Relaxed surfaces of Zr2VReW2O16 (P-1)

Miller indices refer to the conventional cell with roughly a = 5.3 Å, b = 5.3 Å, c = 19.4 Å, alpha = 91.1°, beta = 90.3°, gamma = 90.0°. A slab's termination, or an adsorbate's site, needn't be the most stable one. Unless it was free, the lattice is the bulk crystal's, which may come from another functional.

A (001) slab (32 O, 2 Re, 2 V, 4 W and 4 Zr atoms), relaxed in r2SCAN+rVV10 with the first 18 atoms held:
44
Lattice="5.3336 0 0 0.0575 5.3415 0 0 0 33.5891" pbc="T T F"
O 2.922 3.415 12.613
O 0.37 0.545 12.673
O 3.497 0.136 13.947
O 1.002 2.607 14.006
Zr 2.441 3.917 14.65
Zr 5.031 1.224 14.708
O 3.801 2.685 15.359
O 0.924 5.069 15.364
O 4.935 1.081 16.96
O 2.343 3.932 17.029
O 2.205 1.208 17.092
V 3.446 2.295 17.464
O 5.029 3.781 17.468
Re 0.886 5.024 17.471
O 3.522 2.317 19.035
O 1.077 5.308 19.119
O 0.904 2.577 19.829
O 3.7 5.049 19.82
O 2.787 0.606 7.536
O 0.498 3.797 7.608
O 4.213 2.26 9.05
Re 3.047 0.992 9.15
V 0.513 3.74 9.174
O 1.573 2.069 9.59
O 1.762 4.784 9.637
O 4.366 4.972 9.669
O 3.037 0.989 11.251
O 0.095 3.309 11.265
Zr 4.227 4.799 11.911
Zr 1.484 2.105 11.969
W 0.974 2.459 21.505
W 3.683 5.107 21.501
O 2.24 1.143 21.73
O 4.932 3.812 21.871
O 4.886 1.174 21.967
O 2.245 3.851 21.995
O 0.926 2.483 23.926
O 3.583 5.195 23.934
O 3.552 2.535 24.114
O 0.881 5.175 24.12
W 4.84 1.25 24.414
W 2.2 3.92 24.411
O 4.868 1.233 26.093
O 2.228 3.891 26.09

A (001) slab (64 O, 4 Re, 4 V, 8 W and 8 Zr atoms), relaxed in r2SCAN+rVV10 with the first 50 atoms held:
88
Lattice="5.3336 0 0 0.0575 5.3415 0 0 0 52.8792" pbc="T T F"
O 4.935 1.081 16.96
O 2.343 3.932 17.029
O 2.205 1.208 17.092
V 3.446 2.295 17.464
O 5.029 3.781 17.468
Re 0.886 5.024 17.471
O 3.522 2.317 19.035
O 1.077 5.308 19.119
O 0.904 2.577 19.829
O 3.7 5.049 19.82
W 0.971 2.464 21.506
W 3.68 5.112 21.5
O 2.278 1.174 21.728
O 4.945 3.821 21.867
O 4.922 1.163 21.967
O 2.251 3.873 21.998
O 0.94 2.49 23.911
O 3.602 5.2 23.942
O 3.579 2.543 24.042
O 0.913 5.189 24.182
W 4.845 1.251 24.409
W 2.219 3.899 24.404
O 4.824 1.314 26.089
O 2.286 3.786 26.08
O 2.114 1.055 26.79
O 5.002 4.046 26.874
Re 2.305 1.339 28.439
O 3.495 2.583 28.441
V 5.078 4.069 28.445
O 0.986 5.156 28.817
O 0.848 2.431 28.88
O 3.589 5.283 28.949
O 2.266 1.294 30.545
O 4.723 3.678 30.551
Zr 3.493 5.139 31.201
Zr 0.75 2.446 31.26
O 2.189 3.756 31.903
O 4.97 0.885 31.963
O 2.764 0.477 33.237
O 0.268 2.948 33.296
Zr 1.707 4.257 33.94
Zr 4.297 1.565 33.998
O 3.068 3.025 34.649
O 0.133 0.068 34.654
O 4.201 1.421 36.251
O 1.609 4.273 36.319
O 1.471 1.548 36.382
Re 0.095 0.023 36.761
V 2.712 2.635 36.754
O 4.296 4.121 36.758
O 2.782 0.585 7.548
O 0.522 3.808 7.621
O 4.217 2.259 9.032
Re 3.054 0.991 9.156
V 0.524 3.74 9.186
O 1.578 2.064 9.596
O 1.771 4.779 9.667
O 4.377 4.972 9.675
O 3.062 1.007 11.254
O 0.078 3.285 11.268
Zr 4.234 4.798 11.911
Zr 1.485 2.094 11.968
O 2.891 3.444 12.603
O 0.398 0.514 12.679
O 3.503 0.14 13.942
O 1.004 2.597 14.005
Zr 2.437 3.919 14.642
Zr 5.033 1.222 14.712
O 3.798 2.686 15.351
O 0.923 5.065 15.368
O 2.787 2.66 38.325
O 0.288 0.307 38.409
O 2.915 0.053 39.118
O 0.169 2.919 39.126
W 2.894 0.11 40.799
W 0.242 2.803 40.801
O 1.503 1.481 41.026
O 4.195 4.15 41.169
O 4.152 1.514 41.266
O 1.511 4.191 41.291
O 2.79 0.194 43.23
O 0.191 2.823 43.224
O 0.086 0.17 43.418
O 2.815 2.872 43.413
W 4.11 1.593 43.712
W 1.47 4.263 43.709
O 4.139 1.576 45.391
O 1.498 4.237 45.389
